Crystal record: V5Ru2 (C2/m)

The starting structure is a guess, made by putting other elements into another crystal's structure, and relaxing or resizing it with learned potentials.

Method
We optimised the atoms and lattice with plane-wave r2SCAN in our DFT code, keeping the symmetry. We then ran the hybrid HSE06 (our DFT code) on the result. For comparison we relaxed it with PBEsol (our DFT code) and the machine-learned potential PET-OMAD-S.

Computing times, on virtual CPUs of a shared AMD EPYC server
Method | k-points | One run
r2SCAN (our DFT code) | 13×13×6 | 1.9 min on 1 CPU
r2SCAN (VASP) | 13×13×6 | not given
PBEsol (our DFT code) | 13×13×6 | 63 s on 1 CPU
TM (VASP) | 13×13×6 | not given
r2SCAN+SOC (our DFT code) | 13×13×6 | 1.7 min on 4 CPUs
HSE06 (our DFT code) | 12×12×6 | 56 s on 12 CPUs
HISS (our DFT code) | 12×12×6 | 60 s on 12 CPUs
PET-OMAD-S | n/a | under 1 s on 1 CPU
One run is the wall time to compute the 7-atom cell from scratch, at fixed geometry with those k-points, plus any analysis of its bands, orbitals and charges, which differs between methods.

HSE06 tends to make a metal's bands too wide and its moments too large, so a GGA is often nearer to measurement. The density of states is a broadened average over interpolated bands, and can be 20% or more from the value at the Fermi level itself.

Structure
data_V5Ru2
_symmetry_space_group_name_H-M 'C2/m'
_symmetry_Int_Tables_number 12
_cell_length_a 9.469
_cell_length_b 2.963
_cell_length_c 6.638
_cell_angle_alpha 90
_cell_angle_beta 98.19
_cell_angle_gamma 90
loop_
_atom_site_label
_atom_site_fract_x
_atom_site_fract_y
_atom_site_fract_z
V1 0 0 0
V2 0.1445 0 0.4261
V3 0.7148 0 0.1418
Ru1 0.4288 0 0.286

Stability
At 0 K, PBEsol finds no imaginary vibration at the zone centre.

Properties
Formation energy (eV/atom): r2SCAN gives −0.363, PBEsol gives −0.311, PET-OMAD-S gives −0.311
Volume per atom (Å³): r2SCAN gives 13.17, PBEsol gives 12.92, PET-OMAD-S gives 12.93
Bulk modulus (GPa): PBEsol gives 249, PET-OMAD-S gives 223
Density of states at E_F (states/eV per atom): r2SCAN gives 0.62, HSE06 gives 0.45, PBEsol gives 0.65
Shear modulus (GPa): PBEsol gives 112, PET-OMAD-S gives 92
Debye temperature from elasticity (K): PBEsol gives 518, PET-OMAD-S gives 471

It has no band gap in r2SCAN, and the states at the Fermi level are mainly V d. It has none in HSE06 or HISS either.